Relaxed point defects in ScTi4N5 (I4/m)

Each is one defect in a periodic cell, named by the atoms that it adds and removes. Nearby atoms may have rearranged, and its site needn't be the most stable one. Unless it was free, the lattice is the bulk crystal's, which may come from another functional.

One N vacancy (N39Sc8Ti32), relaxed in r2SCAN:
79
Lattice="-6.7624 6.7624 0 -6.7624 -6.7624 0 6.7624 0 8.5706" pbc="T T T"
N -7.433 -4.698 0
Ti -5.459 -3.979 0
N -3.389 -3.383 0
Ti -8.11 -2.697 0
N -6.075 -2.054 0
Ti -10.798 -1.439 0
Ti -4.042 -1.35 0
N -8.841 -0.67 0
N -2.05 -0.663 0
Sc -6.756 -0.012 0
Sc -0.021 -0.011 0
N -4.691 0.679 0
Ti -9.402 1.373 0
Ti -2.695 1.367 0
N -7.449 2.055 0
Ti -5.436 2.703 0
N -3.39 3.371 0
Ti -8.108 4.064 0
N -6.08 4.701 0
N -5.446 -4.069 2.139
Sc -3.388 -3.388 2.137
N -8.078 -2.704 2.146
N -1.316 -2.702 2.145
Ti -6.083 -2.054 2.141
N -4.06 -1.314 2.141
Ti -8.819 -0.674 2.129
Ti -2.025 -0.683 2.14
N -6.764 0.002 2.141
N 0.006 0.002 2.145
N -9.475 1.316 2.139
N -2.702 1.313 2.145
Ti -7.455 2.04 2.138
Ti -0.673 2.02 2.131
N -5.452 2.701 2.144
Ti -6.071 4.746 2.134
N -4.062 5.448 2.135
Ti -4.721 0.678 2.164
Sc -3.381 3.382 2.152
Ti -4.73 -6.079 2.252
Ti -2.696 -5.412 4.276
Ti -5.425 -4.06 4.275
N -3.381 -3.385 4.281
Ti -1.345 -2.701 4.285
N -6.087 -2.066 4.289
N 0.675 -2.066 4.282
Ti -4.063 -1.349 4.293
N -8.833 -0.681 4.282
N -2.071 -0.681 4.289
Sc -6.775 -0.006 4.276
Sc -0.013 -0.006 4.295
N -4.702 0.677 4.271
N 2.06 0.677 4.3
Ti -2.696 1.351 4.295
N -7.441 2.067 4.286
N -0.679 2.067 4.284
Ti -5.425 2.702 4.296
N -3.381 3.378 4.289
Ti -1.345 4.062 4.286
Ti -4.063 5.413 4.278
Ti -4.73 0.683 6.319
N -2.702 -5.449 6.425
Ti -0.673 -4.743 6.439
Sc -3.381 -3.38 6.419
N -1.316 -2.704 6.425
Ti 0.679 -2.054 6.43
Ti -6.071 -2.016 6.436
N -4.062 -1.314 6.436
N 2.703 -1.314 6.43
Ti -2.057 -0.674 6.442
N -6.756 0.002 6.425
N -0.002 0.002 6.429
Ti 2.042 0.678 6.406
N -2.713 1.316 6.432
Ti -0.692 2.04 6.432
N -5.446 2.694 6.432
N 1.311 2.701 6.426
Sc -3.388 3.375 6.433
N -1.316 4.06 6.425
Ti -2.025 6.08 6.431
